Relaxed structures from a DFT study of the coincidence interface of Cu(111) with O-terminated α-quartz SiO2(0001)

They can include metastable forms and reference structures, such as a clean host or a free molecule. Learned potentials proposed many of the starting structures, and made any amorphous part.

A slab (Cu46O36Si15), relaxed in r2SCAN with the first 9 atoms held:
97
Lattice="7.585 4.3792 0 -7.585 4.3792 0 0 0 30.024" pbc="T T F"
Si -5.123 5.255 22.859
Si -0.067 5.255 22.859
Si 4.99 5.255 22.859
O -5.662 3.833 23.498
O -0.606 3.833 23.498
O 4.451 3.833 23.498
O -2.528 2.023 24.025
O 2.528 2.023 24.025
O 0 6.403 24.025
Cu -0.726 0.638 7.336
Cu -1.997 2.822 7.342
Cu 4.33 5.017 7.338
Cu -1.989 7.201 7.345
Cu -4.529 2.829 7.369
Cu 0.542 2.834 7.371
Cu 3.063 2.829 7.355
Cu -5.78 5.022 7.364
Cu -3.261 5.01 7.354
Cu -0.721 5.012 7.364
Cu 1.793 5.021 7.371
Cu 0.534 7.208 7.36
Cu -3.264 2.095 9.36
Cu -0.735 2.098 9.392
Cu 1.813 2.1 9.385
Cu -7.051 4.296 9.401
Cu -4.523 4.29 9.421
Cu -1.991 4.273 9.39
Cu 0.543 4.288 9.444
Cu 3.066 4.304 9.397
Cu 5.599 4.283 9.377
Cu -3.263 6.469 9.391
Cu -0.719 6.469 9.372
Cu 1.767 6.48 9.431
Cu -2.062 1.385 11.42
Cu 0.537 1.417 11.424
Cu -3.225 3.56 11.448
Cu 4.321 3.559 11.417
Cu -1.998 5.754 11.383
Cu 3.031 5.805 11.431
Cu -0.701 7.875 11.427
Cu -0.722 3.542 11.479
Cu 1.851 3.545 11.456
Cu -5.799 3.562 11.483
Cu -4.504 5.714 11.519
Cu 0.531 5.698 11.592
Cu -0.925 0.617 13.3
Cu -5.89 5.135 13.438
Cu -0.968 5.055 13.447
Cu 4.16 5.068 13.446
Cu -1.998 7.241 13.412
Cu 3.089 2.716 13.544
Cu -4.397 3.093 13.486
Cu 0.706 3.212 13.536
Cu -1.967 2.72 13.647
Cu 0.494 7.11 13.644
O -2.603 4.378 14.41
O 2.53 4.406 14.386
O -7.268 4.56 14.7
O -3.101 6.858 14.915
O 1.994 6.875 14.872
O -0.467 2.652 14.994
Si -2.705 5.453 15.643
Si 2.385 5.48 15.616
Si -0.038 1.327 15.841
O -1.243 5.661 16.309
O 3.834 5.683 16.316
O 1.33 1.606 16.622
O -1.228 0.749 16.747
O -3.814 4.983 16.699
O 1.264 5.001 16.66
Si -0.137 5.257 17.44
Si 4.918 5.318 17.48
Si -5.139 5.299 17.581
O -5.682 3.901 18.145
O -0.602 3.889 18.14
O 4.486 3.935 18.17
O -2.548 2.152 18.527
O 0.039 6.463 18.487
O 2.756 2.001 18.71
Si -1.548 3.196 19.276
Si 3.621 3.207 19.347
Si 0.979 7.539 19.266
O -2.464 4.334 19.951
O 2.609 4.276 19.987
O 0.038 8.64 19.963
O -0.574 2.422 20.293
O 1.962 6.802 20.298
O -2.948 6.927 20.397
Si -0.056 1.085 21.063
Si -2.552 5.51 21.081
Si 2.483 5.479 21.082
O 1.415 1.335 21.667
O -1.07 5.716 21.661
O 3.957 5.746 21.673
O -1.141 0.674 22.17
O -3.669 5.085 22.152
O 1.401 5.058 22.187

A slab (Cu49O36Si15), relaxed in r2SCAN with the first 9 atoms held:
100
Lattice="7.585 4.3792 0 -7.585 4.3792 0 0 0 30.024" pbc="T T F"
Si -5.123 5.255 22.859
Si -0.067 5.255 22.859
Si 4.99 5.255 22.859
O -5.662 3.833 23.498
O -0.606 3.833 23.498
O 4.451 3.833 23.498
O -2.528 2.023 24.025
O 2.528 2.023 24.025
O 0 6.403 24.025
Cu -2.403 2.638 6.962
Cu 0.128 2.643 6.981
Cu 2.659 2.636 6.965
Cu -6.194 4.828 6.966
Cu -3.666 4.828 6.972
Cu -1.132 4.827 6.979
Cu 1.39 4.827 6.983
Cu 3.926 4.825 6.978
Cu 6.447 4.825 6.974
Cu -2.397 7.016 6.991
Cu 0.129 7.015 6.973
Cu 2.655 7.015 6.98
Cu -1.146 1.91 9.001
Cu 1.399 1.911 8.995
Cu -4.934 4.1 9.005
Cu -2.403 4.094 9.009
Cu 0.132 4.104 9.034
Cu 2.661 4.094 9.016
Cu 5.189 4.101 9.031
Cu -3.671 6.286 9.015
Cu -1.124 6.283 9.013
Cu 1.384 6.287 9.023
Cu 3.926 6.285 9.001
Cu 0.126 8.473 9.015
Cu 0.126 1.191 11.019
Cu -2.389 5.561 11.039
Cu 2.662 5.564 11.041
Cu 1.415 3.348 11.079
Cu -3.666 3.362 11.057
Cu -1.142 3.37 11.065
Cu 3.921 3.365 11.085
Cu -4.937 5.558 11.09
Cu 0.129 5.586 11.143
Cu 5.168 5.578 11.103
Cu -1.113 7.725 11.085
Cu 1.38 7.748 11.082
Cu -3.705 4.822 13.031
Cu 1.392 4.819 13.043
Cu 6.376 4.858 13.013
Cu 0.133 2.644 13.056
Cu -6.194 4.86 13.085
Cu -1.079 4.859 13.116
Cu 3.928 4.854 13.107
Cu -2.319 7.049 13.077
Cu 2.682 7.055 13.062
Cu -2.395 2.634 13.213
Cu 2.715 2.58 13.229
Cu 0.201 6.966 13.476
O -2.431 4.213 14.469
O -0.016 8.736 14.472
O 2.716 4.502 14.7
O -3.296 6.617 14.692
O 1.967 7.002 14.857
O -0.382 2.492 15.022
Cu 1.221 3.421 15.121
Si -2.694 5.397 15.595
Si -0.122 1.038 15.719
Si 2.448 5.764 15.756
O -1.278 5.771 16.296
O 1.312 1.232 16.44
O 3.814 5.994 16.549
O -3.749 4.917 16.706
O 6.267 4.99 16.685
O 1.242 5.127 16.67
Si -0.193 5.37 17.449
Si -5.119 5.192 17.522
Si 4.927 5.334 17.541
O 4.389 3.943 18.124
O -0.601 3.969 18.118
O -5.581 3.825 18.209
O 2.635 2.047 18.529
O -0.012 6.561 18.496
O -2.351 2.062 18.644
Si -1.457 3.233 19.311
Si 3.533 3.178 19.285
Si 0.983 7.565 19.312
O -7.514 4.352 19.93
O -2.447 4.317 19.957
O 2.556 4.252 19.968
O -0.435 2.547 20.336
O 1.901 6.772 20.349
O -3.034 6.855 20.302
Si -0.027 1.15 21.068
Si 2.464 5.438 21.094
Si -2.56 5.504 21.078
O 1.449 1.351 21.66
O -1.079 5.746 21.656
O 3.941 5.71 21.663
O -1.149 0.723 22.126
O 1.393 5.007 22.198
O -3.663 5.078 22.156

A slab (Cu50O36Si15), relaxed in r2SCAN with the first 9 atoms held:
101
Lattice="7.585 4.3792 0 -7.585 4.3792 0 0 0 30.024" pbc="T T F"
Si -5.123 5.255 22.859
Si -0.067 5.255 22.859
Si 4.99 5.255 22.859
O -5.662 3.833 23.498
O -0.606 3.833 23.498
O 4.451 3.833 23.498
O -2.528 2.023 24.025
O 2.528 2.023 24.025
O 0 6.403 24.025
Cu -2.922 2.531 6.721
Cu -0.4 2.539 6.729
Cu 2.133 2.532 6.715
Cu -6.721 4.72 6.723
Cu -4.19 4.72 6.714
Cu -1.659 4.727 6.726
Cu 0.871 4.723 6.729
Cu 3.405 4.716 6.727
Cu 5.932 4.723 6.741
Cu -2.919 6.911 6.733
Cu -0.389 6.914 6.744
Cu 2.135 6.903 6.732
Cu 0.863 1.809 8.743
Cu -5.458 3.985 8.744
Cu -4.192 6.178 8.749
Cu -1.663 1.809 8.769
Cu -2.926 3.997 8.759
Cu -0.398 4.011 8.763
Cu 2.14 3.99 8.768
Cu 4.675 3.987 8.77
Cu -1.65 6.187 8.774
Cu 0.873 6.175 8.782
Cu 3.41 6.167 8.76
Cu -0.391 8.369 8.799
Cu -0.402 1.085 10.827
Cu -4.2 3.25 10.778
Cu -1.651 3.284 10.819
Cu 0.853 3.268 10.793
Cu 3.416 3.257 10.819
Cu -5.468 5.441 10.781
Cu -2.909 5.471 10.812
Cu 2.152 5.456 10.833
Cu 4.676 5.419 10.854
Cu -0.407 5.481 10.885
Cu -1.652 7.636 10.878
Cu 0.873 7.622 10.857
Cu -4.192 4.733 12.748
Cu -2.936 2.52 12.771
Cu 2.126 2.505 12.763
Cu 0.862 4.743 12.805
Cu -6.653 4.75 12.829
Cu -0.413 2.55 12.879
Cu -1.646 4.738 12.897
Cu 3.415 4.718 12.883
Cu 5.914 4.741 12.912
Cu -2.942 6.922 12.922
Cu 2.15 6.932 12.925
Cu -0.376 6.921 12.998
O -0.252 8.564 14.325
O 2.487 4.428 14.624
O -2.263 4.447 14.726
Cu 1.026 3.336 14.85
O -2.978 7 14.798
O -0.502 2.327 14.867
Cu -3.825 3.493 14.856
O 2.134 7.004 14.95
Si -0.193 0.881 15.571
Si -2.571 5.752 15.701
Si 2.416 5.614 15.751
O 1.272 1.105 16.25
O 3.845 5.819 16.462
O -3.775 5.132 16.64
O -1.244 6.019 16.565
O 6.306 4.896 16.684
O 1.223 5.131 16.717
Si -5.195 5.278 17.433
Si 4.964 5.247 17.515
Si -0.148 5.397 17.576
O 4.419 3.884 18.147
O -0.617 3.969 18.135
O -5.556 3.903 18.18
O 2.477 2.16 18.425
O -2.356 2.043 18.563
O 0.138 6.492 18.691
Si -1.484 3.201 19.293
Si 3.461 3.173 19.261
Si 1.091 7.62 19.353
O 2.548 4.311 19.936
O -2.482 4.265 19.959
O -7.464 4.366 19.951
O -0.473 2.524 20.331
O -3.161 6.765 20.27
O 2.069 6.897 20.388
Si -0.022 1.157 21.087
Si -2.591 5.461 21.071
Si 2.49 5.485 21.08
O 3.974 5.69 21.648
O 1.455 1.39 21.67
O -1.116 5.729 21.661
O -1.134 0.713 22.149
O -3.666 5.036 22.176
O 1.382 5.064 22.151

A slab (Cu48O36Si15), relaxed in r2SCAN with the first 9 atoms held:
99
Lattice="7.585 4.3792 0 -7.585 4.3792 0 0 0 30.024" pbc="T T F"
Si -4.99 3.503 22.859
Si 0.067 3.503 22.859
Si 5.123 3.503 22.859
O -4.451 4.925 23.498
O 0.606 4.925 23.498
O 5.662 4.925 23.498
O 0 2.356 24.025
O -2.528 6.735 24.025
O 2.528 6.735 24.025
Cu -2.8 1.678 7.073
Cu -0.266 1.68 7.064
Cu 2.257 1.678 7.073
Cu -6.589 3.866 7.085
Cu -4.063 3.863 7.075
Cu -1.532 3.866 7.085
Cu 0.994 3.863 7.075
Cu 3.525 3.866 7.085
Cu 6.05 3.863 7.075
Cu -2.794 6.059 7.064
Cu -0.271 6.057 7.073
Cu 2.262 6.059 7.064
Cu -1.53 0.952 9.092
Cu 0.993 0.954 9.11
Cu -5.323 3.13 9.112
Cu -2.805 3.13 9.134
Cu -0.266 3.13 9.112
Cu 2.252 3.13 9.134
Cu 4.79 3.13 9.112
Cu -4.058 5.331 9.092
Cu -1.535 5.333 9.11
Cu 0.998 5.331 9.092
Cu 3.522 5.333 9.11
Cu -0.277 7.509 9.134
Cu -0.276 0.236 11.133
Cu -5.302 4.607 11.13
Cu -2.804 4.615 11.133
Cu -0.245 4.607 11.13
Cu 2.252 4.615 11.133
Cu 4.811 4.607 11.13
Cu -4.097 2.392 11.248
Cu -1.522 2.395 11.177
Cu 0.96 2.392 11.248
Cu 3.534 2.395 11.177
Cu -1.569 6.772 11.248
Cu 1.006 6.774 11.177
Cu -6.501 3.936 13.067
Cu -1.444 3.936 13.067
Cu 3.612 3.936 13.067
Cu -2.835 1.7 13.192
Cu 2.222 1.7 13.192
Cu -4.045 3.917 13.201
Cu 1.012 3.917 13.201
Cu 6.068 3.917 13.201
Cu -0.306 6.079 13.192
Cu -0.303 1.825 13.61
Cu -2.831 6.204 13.61
Cu 2.225 6.204 13.61
O -2.633 4.411 14.54
O 2.423 4.411 14.54
O 7.48 4.411 14.54
O -1.932 1.953 14.866
O 3.125 1.953 14.866
O 0.597 6.333 14.866
Si -2.424 3.257 15.709
Si 2.632 3.257 15.709
Si 0.104 7.637 15.709
O -3.861 2.986 16.383
O 1.195 2.986 16.383
O -1.333 7.365 16.383
O -6.363 3.749 16.748
O -1.307 3.749 16.748
O 3.75 3.749 16.748
Si -4.948 3.474 17.5
Si 0.109 3.474 17.5
Si 5.165 3.474 17.5
O -4.446 4.855 18.143
O 0.61 4.855 18.143
O 5.667 4.855 18.143
O -0.066 2.297 18.571
O -2.595 6.676 18.571
O 2.462 6.676 18.571
Si -1.011 1.193 19.295
Si -3.539 5.572 19.295
Si 1.518 5.572 19.295
O -0.058 0.088 19.967
O -2.586 4.467 19.967
O 2.47 4.467 19.967
O -2.005 1.915 20.325
O 3.052 1.915 20.325
O 0.524 6.295 20.325
Si -2.487 3.273 21.076
Si 2.57 3.273 21.076
Si 0.042 7.652 21.076
O -3.963 3.031 21.666
O 1.094 3.031 21.666
O -1.434 7.41 21.666
O -1.392 3.693 22.17
O 3.665 3.693 22.17
O 1.136 8.072 22.17

A slab (Cu48O36Si15), relaxed in r2SCAN with the first 9 atoms held:
99
Lattice="7.585 4.3792 0 -7.585 4.3792 0 0 0 30.024" pbc="T T F"
Si -4.99 3.503 22.859
Si 0.067 3.503 22.859
Si 5.123 3.503 22.859
O -4.451 4.925 23.498
O 0.606 4.925 23.498
O 5.662 4.925 23.498
O 0 2.356 24.025
O -2.528 6.735 24.025
O 2.528 6.735 24.025
Cu 0.59 0.6 7.044
Cu -3.206 2.788 7.04
Cu -0.672 2.788 7.034
Cu 1.851 2.788 7.04
Cu 4.385 2.788 7.034
Cu -4.468 4.976 7.026
Cu -1.939 4.979 7.044
Cu 0.589 4.976 7.026
Cu 3.118 4.979 7.044
Cu 5.646 4.976 7.026
Cu -0.677 7.167 7.04
Cu 1.857 7.168 7.034
Cu -1.937 2.054 9.073
Cu 0.589 2.062 9.088
Cu 3.119 2.054 9.073
Cu -5.723 4.248 9.057
Cu -3.213 4.249 9.078
Cu -0.667 4.248 9.057
Cu 1.843 4.249 9.078
Cu 4.39 4.248 9.057
Cu 6.9 4.249 9.078
Cu -1.939 6.441 9.088
Cu 0.591 6.433 9.073
Cu 3.118 6.441 9.088
Cu -0.68 1.324 11.148
Cu 1.878 1.307 11.129
Cu -1.929 3.527 11.083
Cu 3.128 3.527 11.083
Cu -3.208 5.703 11.148
Cu -0.65 5.686 11.129
Cu 1.849 5.703 11.148
Cu 4.407 5.686 11.129
Cu 0.599 7.906 11.083
Cu -4.484 3.54 11.169
Cu 0.572 3.54 11.169
Cu 5.629 3.54 11.169
Cu 0.674 0.631 13.118
Cu -3.261 2.789 13.051
Cu 1.796 2.789 13.051
Cu -1.854 5.01 13.118
Cu 3.202 5.01 13.118
Cu -0.732 7.169 13.051
Cu -0.655 2.822 13.167
Cu 4.402 2.822 13.167
Cu 1.874 7.201 13.167
Cu -4.411 4.917 13.498
Cu 0.645 4.917 13.498
Cu 5.702 4.917 13.498
O -2.038 2.283 14.501
O 3.019 2.283 14.501
O 0.49 6.662 14.501
O -0.266 0.338 14.762
O -2.795 4.717 14.762
O 2.262 4.717 14.762
Si -2.377 3.418 15.656
Si 2.68 3.418 15.656
Si 0.151 7.797 15.656
O -3.617 2.916 16.539
O 1.44 2.916 16.539
O -6.119 3.71 16.518
O -1.063 3.71 16.518
O 3.994 3.71 16.518
O -1.088 7.295 16.539
Si -4.842 3.433 17.477
Si 0.215 3.433 17.477
Si 5.272 3.433 17.477
O -4.446 4.834 18.15
O 0.61 4.834 18.15
O 5.667 4.834 18.15
O -0.094 2.288 18.546
O -2.622 6.667 18.546
O 2.435 6.667 18.546
Si -1.021 1.19 19.293
Si -3.549 5.569 19.293
Si 1.508 5.569 19.293
O -0.057 0.097 19.972
O -2.585 4.477 19.972
O 2.472 4.477 19.972
O -2.011 1.92 20.32
O 3.045 1.92 20.32
O 0.517 6.299 20.32
Si -2.487 3.277 21.076
Si 2.569 3.277 21.076
Si 0.041 7.657 21.076
O -3.964 3.034 21.664
O 1.093 3.034 21.664
O -1.436 7.413 21.664
O -1.393 3.691 22.171
O 3.664 3.691 22.171
O 1.136 8.07 22.171

A slab (Cu48O36Si15), relaxed in r2SCAN with the first 9 atoms held:
99
Lattice="7.585 4.3792 0 -7.585 4.3792 0 0 0 30.024" pbc="T T F"
Si -5.123 5.255 22.859
Si -0.067 5.255 22.859
Si 4.99 5.255 22.859
O -5.662 3.833 23.498
O -0.606 3.833 23.498
O 4.451 3.833 23.498
O -2.528 2.023 24.025
O 2.528 2.023 24.025
O 0 6.403 24.025
Cu -1.767 1.514 7.013
Cu 0.764 1.517 7.024
Cu -5.555 3.71 7.003
Cu -3.032 3.708 7.013
Cu -0.498 3.71 7.003
Cu 2.025 3.708 7.013
Cu 4.559 3.71 7.003
Cu -4.295 5.893 7.013
Cu -1.764 5.896 7.024
Cu 0.762 5.893 7.013
Cu 3.292 5.896 7.024
Cu -0.504 8.087 7.013
Cu -4.295 2.984 9.049
Cu -1.761 2.981 9.031
Cu 0.762 2.984 9.049
Cu 3.296 2.981 9.031
Cu -1.766 7.363 9.049
Cu 0.767 7.36 9.031
Cu -0.508 0.781 9.073
Cu -5.554 5.16 9.051
Cu -3.037 5.16 9.073
Cu -0.498 5.16 9.051
Cu 2.02 5.16 9.073
Cu 4.559 5.16 9.051
Cu -3.002 2.256 11.069
Cu -0.505 2.265 11.074
Cu 2.054 2.256 11.069
Cu -6.808 4.424 11.114
Cu -1.752 4.424 11.114
Cu 3.305 4.424 11.114
Cu -3.033 6.644 11.074
Cu -0.474 6.635 11.069
Cu 2.023 6.644 11.074
Cu -4.326 4.422 11.187
Cu 0.73 4.422 11.187
Cu 5.787 4.422 11.187
Cu 0.858 1.581 13.005
Cu -1.67 5.96 13.005
Cu 3.387 5.96 13.005
Cu -1.741 1.564 13.143
Cu -3.06 3.725 13.129
Cu 1.996 3.725 13.129
Cu -4.27 5.943 13.143
Cu 0.787 5.943 13.143
Cu -0.532 8.105 13.129
Cu -5.582 3.847 13.544
Cu -0.526 3.847 13.544
Cu 4.531 3.847 13.544
O -0.327 2.055 14.482
O -2.855 6.434 14.482
O 2.202 6.434 14.482
O -2.151 3.975 14.799
O 2.906 3.975 14.799
O 0.377 8.355 14.799
Si -0.113 0.898 15.647
Si -2.642 5.278 15.647
Si 2.415 5.278 15.647
O -4.075 4.999 16.323
O 0.981 4.999 16.323
O 6.038 4.999 16.323
O 1.007 1.381 16.687
O -1.521 5.761 16.687
O 3.535 5.761 16.687
Si -5.169 5.456 17.443
Si -0.113 5.456 17.443
Si 4.944 5.456 17.443
O -2.146 2.428 18.139
O 2.91 2.428 18.139
O 0.382 6.807 18.139
O -5.362 4.254 18.479
O -0.305 4.254 18.479
O 4.751 4.254 18.479
Si -1.353 3.292 19.262
Si 3.703 3.292 19.262
Si 1.175 7.671 19.262
O -2.445 4.184 20.027
O 2.612 4.184 20.027
O 0.083 8.564 20.027
O -0.501 2.353 20.23
O -3.029 6.732 20.23
O 2.027 6.732 20.23
Si -0.035 1.049 21.069
Si -2.563 5.429 21.069
Si 2.493 5.429 21.069
O 1.435 1.334 21.661
O -1.093 5.714 21.661
O 3.964 5.714 21.661
O -1.137 0.686 22.173
O -3.665 5.065 22.173
O 1.392 5.065 22.173

A slab (Cu49O36Si15), relaxed in r2SCAN with the first 9 atoms held:
100
Lattice="7.585 4.3792 0 -7.585 4.3792 0 0 0 30.024" pbc="T T F"
Si -5.123 5.255 22.859
Si -0.067 5.255 22.859
Si 4.99 5.255 22.859
O -5.662 3.833 23.498
O -0.606 3.833 23.498
O 4.451 3.833 23.498
O -2.528 2.023 24.025
O 2.528 2.023 24.025
O 0 6.403 24.025
Cu -2.866 2.289 6.894
Cu -0.336 2.29 6.906
Cu 2.189 2.287 6.896
Cu -6.657 4.48 6.903
Cu -4.134 4.477 6.903
Cu -1.603 4.478 6.897
Cu 0.923 4.479 6.888
Cu 3.454 4.481 6.898
Cu 5.98 4.479 6.89
Cu -2.87 6.668 6.904
Cu -0.342 6.668 6.897
Cu 2.191 6.673 6.903
Cu -1.605 1.558 8.929
Cu -2.867 3.745 8.928
Cu 2.185 3.746 8.915
Cu -0.339 3.754 8.941
Cu 4.719 3.751 8.936
Cu -4.142 5.935 8.943
Cu -1.603 5.937 8.939
Cu 0.922 5.94 8.929
Cu 3.461 5.942 8.943
Cu -0.338 8.127 8.923
Cu 0.932 1.56 8.953
Cu -5.398 3.752 8.953
Cu 2.191 5.201 10.947
Cu -0.341 0.821 10.966
Cu -4.146 3.043 11.01
Cu -1.601 3.022 11.006
Cu 0.91 3.042 11.005
Cu 3.457 3.02 10.987
Cu -2.875 5.204 10.964
Cu -0.329 5.211 11.026
Cu 4.737 5.193 11.031
Cu -1.6 7.408 10.987
Cu 0.937 7.399 11.008
Cu -5.393 5.184 11.071
Cu 3.53 5.913 12.941
Cu -1.607 1.537 13.036
Cu 0.93 1.574 12.972
Cu -2.945 3.721 13.006
Cu 2.188 3.75 12.986
Cu -4.185 5.912 13.043
Cu -1.559 5.948 12.964
Cu 0.932 5.911 13.024
Cu -0.363 8.093 12.994
Cu 4.714 3.758 13.147
Cu -0.397 3.811 13.167
Cu -5.465 3.805 13.404
O 2.352 6.419 14.408
O -2.836 6.551 14.396
O -0.386 1.9 14.624
O -1.985 4.141 14.63
O 0.372 8.162 14.781
O 2.724 3.903 14.949
Cu 1.116 2.976 15.053
Si -2.571 5.372 15.527
Si -0.115 0.64 15.679
Si 2.464 5.356 15.651
O -3.976 5.013 16.253
O 1.027 5.154 16.366
O 6.109 4.778 16.474
O 1.089 1.281 16.595
O 3.657 5.776 16.625
O -1.497 5.856 16.617
Si -5.077 5.385 17.398
Si -0.14 5.544 17.442
Si 4.99 5.397 17.482
O -2.064 2.375 18.134
O 2.894 2.373 18.132
O 0.308 6.876 18.185
O -5.293 4.162 18.399
O -0.333 4.286 18.407
O 4.674 4.254 18.539
Si -1.333 3.309 19.243
Si 3.646 3.254 19.287
Si 1.2 7.69 19.267
O 2.543 4.141 20.038
O -2.45 4.185 19.988
O 0.161 8.657 20.003
O -0.453 2.429 20.24
O -3.067 6.704 20.241
O 2.025 6.711 20.214
Si -0.013 1.112 21.077
Si -2.569 5.403 21.071
Si 2.485 5.407 21.069
O -1.096 5.696 21.648
O 3.961 5.683 21.641
O 1.452 1.386 21.674
O -1.139 0.716 22.14
O -3.67 5.025 22.166
O 1.392 5.072 22.181

A slab (Cu49O36Si15), relaxed in r2SCAN with the first 9 atoms held:
100
Lattice="7.585 4.3792 0 -7.585 4.3792 0 0 0 30.024" pbc="T T F"
Si -5.123 5.255 22.859
Si -0.067 5.255 22.859
Si 4.99 5.255 22.859
O -5.662 3.833 23.498
O -0.606 3.833 23.498
O 4.451 3.833 23.498
O -2.528 2.023 24.025
O 2.528 2.023 24.025
O 0 6.403 24.025
Cu -4.878 5.533 6.941
Cu -2.349 5.538 6.947
Cu 0.178 5.533 6.941
Cu 0.18 1.157 6.954
Cu -3.611 3.341 6.958
Cu -1.084 3.343 6.958
Cu 1.439 3.342 6.951
Cu 3.973 3.347 6.957
Cu 2.709 5.535 6.954
Cu 5.236 5.535 6.954
Cu -1.086 7.724 6.95
Cu 1.45 7.722 6.955
Cu -2.347 2.609 8.997
Cu 0.176 2.611 9.009
Cu 2.699 2.611 8.978
Cu -6.141 4.808 8.983
Cu -3.616 4.806 8.981
Cu -1.087 4.81 8.984
Cu 1.44 4.803 8.977
Cu 3.975 4.815 8.998
Cu 6.501 4.804 8.991
Cu -2.348 6.992 8.996
Cu 0.179 6.989 8.978
Cu 2.717 6.987 9.008
Cu -4.901 4.07 11.035
Cu -2.347 4.065 11.025
Cu 0.165 4.081 11.039
Cu 2.716 4.071 11.018
Cu 5.226 4.076 11.039
Cu -3.634 6.273 11.039
Cu 1.445 6.264 11.04
Cu 0.185 8.43 11.029
Cu -1.097 1.894 11.081
Cu 1.444 1.889 11.096
Cu -1.075 6.271 11.084
Cu 4.007 6.287 11.136
Cu -3.7 4.79 12.98
Cu 1.398 4.761 13.001
Cu 6.476 4.76 13.009
Cu 0.19 2.629 13.078
Cu -6.157 4.792 13.101
Cu -1.109 4.782 13.088
Cu 4.004 4.795 13.11
Cu -2.363 6.969 13.056
Cu 2.748 7.003 13.087
Cu 2.708 2.594 13.193
Cu 0.221 6.89 13.2
Cu -2.296 2.531 13.48
O 2.637 4.188 14.482
O -2.548 4.325 14.482
O -7.382 4.488 14.699
O 1.767 6.605 14.697
O -0.569 2.6 14.849
O -2.891 6.852 15.005
Cu -1.278 7.768 15.104
Si 2.371 5.38 15.595
Si -2.645 5.399 15.715
Si -0.077 1.366 15.752
O 3.787 5.763 16.293
O -1.208 5.596 16.433
O 1.286 1.614 16.545
O 1.317 4.909 16.711
O -3.843 4.997 16.687
O 6.304 5.111 16.669
Si 4.87 5.361 17.446
Si -0.056 5.188 17.521
Si -5.186 5.336 17.539
O -5.722 3.945 18.124
O 4.457 3.965 18.121
O -0.518 3.825 18.217
O -2.533 2.178 18.489
O 0.107 6.43 18.52
O 2.701 2.063 18.644
Si -1.543 3.182 19.312
Si 3.599 3.23 19.312
Si 1.005 7.556 19.281
O -2.46 4.344 19.932
O 2.611 4.313 19.962
O 0.028 8.626 19.97
O -2.964 6.919 20.335
O 2.022 6.851 20.298
O -0.63 2.387 20.353
Si -0.065 1.054 21.095
Si -2.555 5.523 21.068
Si 2.497 5.503 21.079
O 1.413 1.328 21.662
O -1.078 5.726 21.658
O 3.979 5.746 21.656
O -3.676 5.1 22.129
O 6.451 5.004 22.202
O 1.396 5.081 22.159

A slab (Cu50O36Si15), relaxed in r2SCAN with the first 9 atoms held:
101
Lattice="7.585 4.3792 0 -7.585 4.3792 0 0 0 30.024" pbc="T T F"
Si -5.123 5.255 22.859
Si -0.067 5.255 22.859
Si 4.99 5.255 22.859
O -5.662 3.833 23.498
O -0.606 3.833 23.498
O 4.451 3.833 23.498
O -2.528 2.023 24.025
O 2.528 2.023 24.025
O 0 6.403 24.025
Cu -0.81 2.156 6.526
Cu 1.726 2.16 6.512
Cu -7.119 4.345 6.508
Cu 0.456 4.349 6.515
Cu -4.589 4.352 6.532
Cu -2.075 4.351 6.522
Cu 2.985 4.354 6.524
Cu 5.52 4.357 6.534
Cu -3.335 6.546 6.51
Cu -0.801 6.542 6.512
Cu 1.725 6.535 6.527
Cu -3.329 2.163 6.551
Cu 0.462 1.42 8.535
Cu -5.852 3.612 8.544
Cu -0.819 3.614 8.541
Cu 4.248 3.632 8.544
Cu -2.073 5.821 8.536
Cu -2.071 1.431 8.598
Cu -3.326 3.622 8.6
Cu 1.717 3.618 8.563
Cu -4.592 5.82 8.56
Cu 0.453 5.801 8.559
Cu 2.989 5.808 8.569
Cu -0.79 8.001 8.566
Cu -0.793 0.717 10.646
Cu -4.583 2.871 10.632
Cu 0.425 2.877 10.568
Cu 3.011 2.91 10.629
Cu -5.878 5.058 10.579
Cu -3.318 5.098 10.633
Cu -0.843 5.052 10.585
Cu 1.74 5.091 10.629
Cu -2.084 7.279 10.573
Cu 0.494 7.266 10.626
Cu -2.084 2.866 10.712
Cu 4.225 5.099 10.661
Cu 1.71 2.131 12.523
Cu -4.632 4.386 12.544
Cu 0.431 4.356 12.543
Cu -0.807 6.505 12.528
Cu 5.498 4.357 12.555
Cu -0.795 2.159 12.748
Cu -7.137 4.324 12.729
Cu -2.087 4.334 12.711
Cu 2.969 4.324 12.717
Cu 1.735 6.542 12.708
Cu -3.334 6.55 12.74
Cu -3.919 3.19 14.5
Cu 1.096 3.214 14.627
O -2.384 4.129 14.642
O 2.109 6.647 14.635
Cu -1.427 7.594 14.633
O -0.47 2.278 14.717
O 2.671 4.122 14.668
O -2.992 6.665 14.715
O 0.146 8.497 14.697
Si 2.443 5.409 15.636
Si -0.095 1.015 15.674
Si -2.633 5.383 15.651
O 1.273 1.424 16.434
O -1.261 5.777 16.416
O 3.809 5.801 16.408
O 1.236 5.047 16.638
O -3.819 5.007 16.667
O 6.292 5.008 16.677
Si -5.179 5.3 17.508
Si -0.125 5.307 17.495
Si 4.924 5.313 17.504
O -5.655 3.913 18.145
O -0.575 3.914 18.141
O 4.447 3.929 18.147
O -2.442 2.123 18.54
O 0.082 6.49 18.542
O 2.623 2.102 18.555
Si -1.499 3.212 19.298
Si 3.547 3.207 19.308
Si 1.017 7.583 19.303
O -2.458 4.327 19.936
O 0.057 8.693 19.946
O 2.579 4.31 19.951
O -0.522 2.475 20.324
O -3.043 6.864 20.329
O 2.002 6.851 20.325
Si -0.04 1.114 21.082
Si -2.565 5.499 21.08
Si 2.487 5.492 21.084
O 1.439 1.351 21.655
O -1.086 5.733 21.655
O 3.969 5.729 21.653
O -3.67 5.063 22.149
O -1.14 0.684 22.156
O 1.39 5.062 22.162
